Relaxed structures from a DFT study of these cases:
- MoO2Cl2 adsorbed on a full inhibitor layer of 1,2-ethanedithiol (bound by ethanedithiol + NH2* → C2H5S2* + NH3; 3.4 per nm²) on amorphous Si3N4 with 4.3 NH2 and 4.3 NH per nm²
- the reaction [C2H4S2]H* + MoO2Cl2 → [C2H4S2]MoO2Cl* + HCl at a full inhibitor layer of 1,2-ethanedithiol (bound by ethanedithiol + NH2* → C2H5S2* + NH3; 3.4 per nm²) on amorphous Si3N4 with 4.3 NH2 and 4.3 NH per nm²
- the reaction N-H* + MoO2Cl2 → N-MoO2Cl* + HCl at a full inhibitor layer of 1,2-ethanedithiol (bound by ethanedithiol + NH2* → C2H5S2* + NH3; 3.4 per nm²) on amorphous Si3N4 with 4.3 NH2 and 4.3 NH per nm²
- MoO2Cl2 adsorbed on a full inhibitor layer of 1,2-ethanedithiol (bound by ethanedithiol + NH2* → C2H5S2* + NH3; 3.4 per nm²), less one molecule per cell, on amorphous Si3N4 with 4.3 NH2 and 4.3 NH per nm²
- the reaction [C2H4S2]H* + MoO2Cl2 → [C2H4S2]MoO2Cl* + HCl at a full inhibitor layer of 1,2-ethanedithiol (bound by ethanedithiol + NH2* → C2H5S2* + NH3; 3.4 per nm²), less one molecule per cell, on amorphous Si3N4 with 4.3 NH2 and 4.3 NH per nm²
- the reaction N-H* + MoO2Cl2 → N-MoO2Cl* + HCl at a full inhibitor layer of 1,2-ethanedithiol (bound by ethanedithiol + NH2* → C2H5S2* + NH3; 3.4 per nm²), less one molecule per cell, on amorphous Si3N4 with 4.3 NH2 and 4.3 NH per nm²

They can include metastable forms and reference structures, such as a clean host or a free molecule. Learned potentials proposed many of the starting structures, and made any amorphous part.

A slab (C6ClH36MoN43O2S6Si31), relaxed in r2SCAN+rVV10 with the first 39 atoms held:
126
Lattice="10.7284 0 0 0.5929 10.8538 0 0 0 25" pbc="T T F"
H 2.188 4.547 6
H 5.754 2.33 6.18
H 10.494 4.261 6.169
H 3.997 7.335 6.398
H 6.981 8.052 6.418
H 3.483 2.948 6.589
H 6.258 10.457 6.727
H 5.228 4.859 6.786
Si 1.007 4.577 6.898
H 1.956 8.568 7.009
H 10.335 1.802 7.179
N 3.734 6.919 7.282
Si 5.192 1.868 7.478
N 3.711 2.662 7.536
N 8.811 6.255 7.483
H 2.967 10.382 7.474
N 5.474 0.144 7.553
H 8.732 0.884 7.606
H 11.187 8.916 7.608
N 0.959 6.191 7.706
Si 7.428 7.49 7.714
N 8.138 0.096 7.828
Si 4.791 5.75 7.882
Si 2.231 7.385 7.867
N 10.335 8.554 8.019
N 1.193 3.546 8.275
Si 10.277 6.88 8.401
N 3.258 10.443 8.433
Si 10.619 2.415 8.501
N 6.178 6.616 8.522
Si 6.697 0.455 8.707
N 6.376 2.136 8.839
Si 2.889 3.427 8.774
Si 9.291 9.658 8.783
Si 8.696 4.95 8.914
N 7.897 8.588 8.904
N 9.094 3.269 8.985
N 3.942 4.813 9.137
N 2.371 7.853 9.543
Si 2.259 0.797 9.613
N 0.541 1.149 9.574
Si 3.48 9.263 9.637
Si 7.503 3.029 9.826
N 9.802 5.949 9.778
N 7.272 4.738 9.893
N 3.089 2.262 9.99
N 4.98 8.644 10.031
Si 6.641 8.917 10.045
Si 6.419 6.199 10.218
N 7.104 10.533 10.347
N 9.652 10.536 10.321
Si 3.91 5.1 10.818
N 3.418 10.567 10.801
Si 10.537 0.274 10.925
Si 1.953 7.075 11.105
N 7.035 7.585 11.096
N 5.001 6.286 11.238
N 2.287 5.341 11.28
N 7.775 2.442 11.443
Si 10.023 5.757 11.443
Si 8.432 10.346 11.514
Si 3.63 2.454 11.616
N 4.632 3.799 11.632
Si 4.69 7.943 11.636
N 0.963 9.684 11.632
N 11.086 7.074 11.704
N 10.485 4.116 11.84
N 3.027 7.986 12.149
N 4.714 1.27 12.223
N 10.493 1.363 12.304
Si 9.413 2.751 12.328
Si 4.351 10.697 12.259
Si 1.412 4.253 12.367
Si 10.623 8.573 12.423
N 8.939 8.868 12.363
Si 6.417 1.755 12.452
N 8.724 6.036 12.512
N 2.199 2.712 12.552
H 4.892 4.127 12.554
Si 7.894 7.511 12.555
N 5.269 9.278 12.62
N 7.354 0.401 12.912
Si 2.123 9.335 12.881
H 8.579 5.331 13.226
Si 1.294 1.403 13.289
N 2.926 10.817 13.307
H 5.387 9.134 13.622
H 7.633 10.612 13.634
H 6.671 3.788 13.712
N 6.34 2.839 13.858
N 8.941 3.103 13.944
N 0.836 8.749 13.875
S 1.314 5.115 14.332
H 3.701 5.523 14.271
H 5.456 2.848 14.356
S 6.815 7.388 14.414
H 9.736 3.484 14.467
H 3.301 3.798 14.562
H 0.948 8.018 14.568
C 3.063 4.831 14.828
H 9.02 6.542 15.042
Mo 7.937 1.978 15.289
H 9.102 9.077 15.303
S 1.052 1.909 15.353
O 8.956 0.648 15.539
H 1.245 10.383 15.475
H 3.253 0.294 15.625
C 8.24 7.103 15.558
Cl 5.947 0.728 15.812
C 1.16 0.241 16.122
C 8.783 8.409 16.105
C 3.252 5.029 16.318
H 7.841 6.464 16.349
S 3.405 8.895 16.282
H 4.745 8.887 16.409
C 3.205 10.717 16.387
O 8.052 2.969 16.644
H 3.056 6.061 16.611
H 8.035 8.94 16.694
S 4.984 4.689 16.786
H 4.871 3.353 16.894
H 2.589 4.381 16.89
H 0.575 0.308 17.038
S 10.293 8.149 17.086
H 2.94 0.206 17.369
H 9.756 7.322 18

A slab (C6Cl2H37MoN43O2S6Si31), relaxed in r2SCAN+rVV10 with the first 39 atoms held:
128
Lattice="10.7284 0 0 0.5929 10.8538 0 0 0 25" pbc="T T F"
H 2.188 4.547 6
H 5.754 2.33 6.18
H 10.494 4.261 6.169
H 3.997 7.335 6.398
H 6.981 8.052 6.418
H 3.483 2.948 6.589
H 6.258 10.457 6.727
H 5.228 4.859 6.786
Si 1.007 4.577 6.898
H 1.956 8.568 7.009
H 10.335 1.802 7.179
N 3.734 6.919 7.282
Si 5.192 1.868 7.478
N 3.711 2.662 7.536
N 8.811 6.255 7.483
H 2.967 10.382 7.474
N 5.474 0.144 7.553
H 8.732 0.884 7.606
H 11.187 8.916 7.608
N 0.959 6.191 7.706
Si 7.428 7.49 7.714
N 8.138 0.096 7.828
Si 4.791 5.75 7.882
Si 2.231 7.385 7.867
N 10.335 8.554 8.019
N 1.193 3.546 8.275
Si 10.277 6.88 8.401
N 3.258 10.443 8.433
Si 10.619 2.415 8.501
N 6.178 6.616 8.522
Si 6.697 0.455 8.707
N 6.376 2.136 8.839
Si 2.889 3.427 8.774
Si 9.291 9.658 8.783
Si 8.696 4.95 8.914
N 7.897 8.588 8.904
N 9.094 3.269 8.985
N 3.942 4.813 9.137
N 2.371 7.853 9.543
Si 2.262 0.797 9.614
N 0.541 1.14 9.557
Si 3.486 9.26 9.632
Si 7.499 3.027 9.844
N 9.799 5.956 9.777
N 7.275 4.74 9.896
N 3.071 2.266 10.005
N 4.983 8.636 10.02
Si 6.643 8.92 10.043
Si 6.423 6.198 10.217
N 7.1 10.535 10.344
N 9.644 10.533 10.314
Si 3.925 5.089 10.826
N 3.431 10.563 10.802
Si 10.525 0.278 10.895
Si 1.967 7.064 11.096
N 7.033 7.591 11.105
N 5.01 6.282 11.238
N 2.298 5.335 11.282
Si 10.033 5.761 11.435
N 7.791 2.46 11.467
Si 8.422 10.353 11.513
Si 3.647 2.449 11.632
N 4.626 3.79 11.613
Si 4.704 7.937 11.625
N 0.968 9.703 11.62
N 11.1 7.075 11.694
N 10.507 4.123 11.814
N 3.037 7.984 12.136
N 4.73 1.27 12.261
N 10.485 1.37 12.265
Si 9.428 2.772 12.298
N 8.964 8.869 12.347
Si 4.377 10.701 12.252
Si 1.424 4.25 12.362
Si 10.642 8.577 12.399
H 5.108 4 12.487
N 8.745 6.043 12.516
Si 7.922 7.52 12.545
Si 6.452 1.783 12.562
N 2.205 2.704 12.599
N 5.275 9.273 12.603
Si 2.14 9.34 12.843
N 7.378 0.39 12.909
Si 1.258 1.371 13.246
H 8.519 5.318 13.187
N 2.939 10.817 13.304
H 5.533 9.144 13.578
H 7.812 10.66 13.72
N 6.203 2.928 13.806
N 9.064 3.206 13.929
N 0.873 8.72 13.858
H 7 3.429 14.176
S 1.251 5.176 14.31
H 9.816 3.704 14.398
H 1.038 7.871 14.39
H 5.533 2.72 14.531
S 6.959 7.489 14.481
H 8.724 2.485 14.553
H 3.618 5.572 14.574
H 3.216 3.846 14.674
H 3.561 1.576 14.89
H 9.305 6.98 14.935
C 2.915 4.845 14.989
H 9.127 9.49 15.176
S 0.684 1.638 15.31
C 8.501 7.443 15.511
H 2.636 10.569 15.78
Cl 3.649 8.118 15.879
C 3.362 1.426 15.951
C 8.888 8.824 16.006
H 0.51 8.972 16.128
C 2.027 0.733 16.158
H 4.497 9.05 16.191
H 5.23 5.249 16.298
H 8.275 6.779 16.346
H 3.417 2.38 16.47
C 2.868 4.946 16.499
S 4.73 0.352 16.566
H 8.076 9.265 16.583
O 7.083 2.766 16.763
H 2.516 5.924 16.826
H 2.191 4.195 16.912
S 10.339 8.769 17.108
H 1.746 0.717 17.212
S 4.502 4.618 17.239
Mo 6.33 1.589 17.716
O 7.447 0.367 17.99
Cl 5.669 2.366 19.73

A slab (C6ClH36MoN43O2S6Si31), relaxed in r2SCAN+rVV10 with the first 39 atoms held:
126
Lattice="10.7284 0 0 0.5929 10.8538 0 0 0 25" pbc="T T F"
H 2.188 4.547 6
H 5.754 2.33 6.18
H 10.494 4.261 6.169
H 3.997 7.335 6.398
H 6.981 8.052 6.418
H 3.483 2.948 6.589
H 6.258 10.457 6.727
H 5.228 4.859 6.786
Si 1.007 4.577 6.898
H 1.956 8.568 7.009
H 10.335 1.802 7.179
N 3.734 6.919 7.282
Si 5.192 1.868 7.478
N 3.711 2.662 7.536
N 8.811 6.255 7.483
H 2.967 10.382 7.474
N 5.474 0.144 7.553
H 8.732 0.884 7.606
H 11.187 8.916 7.608
N 0.959 6.191 7.706
Si 7.428 7.49 7.714
N 8.138 0.096 7.828
Si 4.791 5.75 7.882
Si 2.231 7.385 7.867
N 10.335 8.554 8.019
N 1.193 3.546 8.275
Si 10.277 6.88 8.401
N 3.258 10.443 8.433
Si 10.619 2.415 8.501
N 6.178 6.616 8.522
Si 6.697 0.455 8.707
N 6.376 2.136 8.839
Si 2.889 3.427 8.774
Si 9.291 9.658 8.783
Si 8.696 4.95 8.914
N 7.897 8.588 8.904
N 9.094 3.269 8.985
N 3.942 4.813 9.137
N 2.371 7.853 9.543
Si 2.262 0.796 9.614
N 0.541 1.139 9.556
Si 3.487 9.26 9.629
Si 7.499 3.027 9.845
N 9.796 5.958 9.781
N 7.276 4.74 9.897
N 3.072 2.264 10.003
N 4.984 8.633 10.014
Si 6.643 8.92 10.043
Si 6.425 6.199 10.218
N 7.099 10.535 10.344
N 9.641 10.534 10.314
Si 3.924 5.089 10.825
N 3.43 10.561 10.8
Si 10.522 0.279 10.893
Si 1.965 7.063 11.095
N 7.036 7.591 11.107
N 5.01 6.283 11.239
N 2.296 5.335 11.277
Si 10.029 5.766 11.442
N 7.79 2.463 11.469
Si 8.421 10.354 11.514
Si 3.646 2.449 11.631
N 4.624 3.791 11.612
Si 4.704 7.938 11.62
N 0.963 9.703 11.616
N 11.1 7.077 11.698
N 10.503 4.13 11.822
N 3.038 7.983 12.135
N 4.73 1.273 12.263
N 10.482 1.371 12.26
Si 9.427 2.773 12.295
Si 4.379 10.704 12.25
Si 1.424 4.251 12.363
Si 10.643 8.577 12.405
N 8.964 8.872 12.354
H 5.109 4 12.484
N 8.745 6.052 12.534
Si 6.45 1.784 12.568
N 2.198 2.7 12.586
Si 7.918 7.527 12.554
N 5.273 9.275 12.594
Si 2.14 9.345 12.83
N 7.375 0.39 12.908
Si 1.255 1.371 13.243
H 8.53 5.331 13.211
N 2.936 10.819 13.295
H 5.54 9.156 13.568
H 7.81 10.666 13.723
N 6.222 2.93 13.81
N 9.07 3.196 13.934
N 0.886 8.724 13.862
H 7.02 3.462 14.132
S 1.321 5.16 14.317
H 3.694 5.617 14.308
H 9.832 3.679 14.402
H 1.051 7.874 14.395
H 8.757 2.444 14.538
H 5.545 2.79 14.546
H 3.351 3.886 14.503
S 6.922 7.516 14.48
C 3.063 4.887 14.824
H 3.481 1.674 15.011
H 9.175 9.538 14.999
H 9.227 7.021 15.115
S 0.687 1.628 15.31
C 8.416 7.588 15.577
H 2.493 10.453 15.705
C 8.836 9.013 15.892
S 5.262 10.728 15.905
C 3.364 1.173 15.974
C 1.957 0.601 16.124
H 5.505 5.587 16.057
H 11.17 9.1 16.172
C 3.203 5.022 16.324
H 8.007 9.563 16.337
H 8.117 7.068 16.488
H 2.9 6.01 16.667
H 3.624 1.875 16.768
H 2.582 4.284 16.836
S 4.91 4.683 16.862
S 10.199 9.048 17.102
H 1.658 0.558 17.174
Mo 5.017 9.661 17.926
Cl 3.185 8.325 17.953
O 6.445 8.793 18.155
O 4.264 0.003 19.101
